Monoclinic LiAlSe2O8 from first principles

LiAlSe2O8 was built from AgAlSe2O8 (C2/m; itself a constructed crystal) by replacing Ag by Li.

We optimised the atoms and lattice with plane-wave r2SCAN in our DFT code, keeping the symmetry. We then ran the hybrid HSE06 (VASP) on the result. For comparison we relaxed it with PBEsol (our DFT code).

Computing times, on virtual CPUs of a shared AMD EPYC server
Method | k-points | One run
r2SCAN (our DFT code) | 6×6×4 | 53 s on 1 CPU
PBEsol (our DFT code) | 6×6×4 | 28 s on 1 CPU
r2SCAN+D3(BJ) (our DFT code) | 6×6×4 | 81 s on 1 CPU
rMS-RPBEl (VASP) | 6×6×4 | not given
DD-r2SCANH (VASP) | 3×3×2 | not given
HSE06 (VASP) | 3×3×2 | not given
One run is the wall time to compute the 12-atom cell from scratch, at fixed geometry with those k-points, plus any analysis of its bands, orbitals and charges, which differs between methods. One run of DD-r2SCANH (VASP) leaves out the run for its permittivity.

{"space_group": "C2/m (No. 12)", "abc_angstrom": [8.01, 5.315, 6.525], "angles": [90, 92.52, 90], "sites": [["O", "4i", 0.2287, 0, 0.467], ["O", "4i", 0.2461, 0, 0.0491], ["O", "8j", 0.0291, 0.2491, 0.7141], ["Al", "2c", 0, 0, 0.5], ["Se", "4i", 0.3463, 0, 0.2667], ["Li", "2a", 0, 0, 0]]}

Li has 6 O at 1.98 to 2.31 Å; Al has 6 O at 1.85 to 1.93 Å; Se has 4 O at 1.60 to 1.67 Å.

Property | r2SCAN | HSE06 | PBEsol
Band gap (eV) | 3.89 | 5.19 | 3.05
Formation energy (eV/atom) | −1.455 | n/a | −1.390
Volume per atom (Å³) | 11.56 | n/a | 11.80
Mean static permittivity | 9.0 | n/a | 11.3
Bulk modulus (GPa) | n/a | n/a | 40
Harmonic-mean electron mass (m_e) | 0.584 | n/a | 0.582

In r2SCAN the gap is indirect; the valence edge is mainly O p; the conduction edge is mainly O p, Se s and O s. rMS-RPBEl in the program VASP disagrees on the volume per atom, giving 13.51 Å³. The hybrid DD-r2SCANH in the program VASP disagrees on the band gap, giving 7.36 eV.

At 0 K, r2SCAN finds no imaginary vibration at the zone centre, though the machine-learned potential SevenNet-0 finds it unstable, with imaginary vibration at the zone centre (down to 62i cm⁻¹).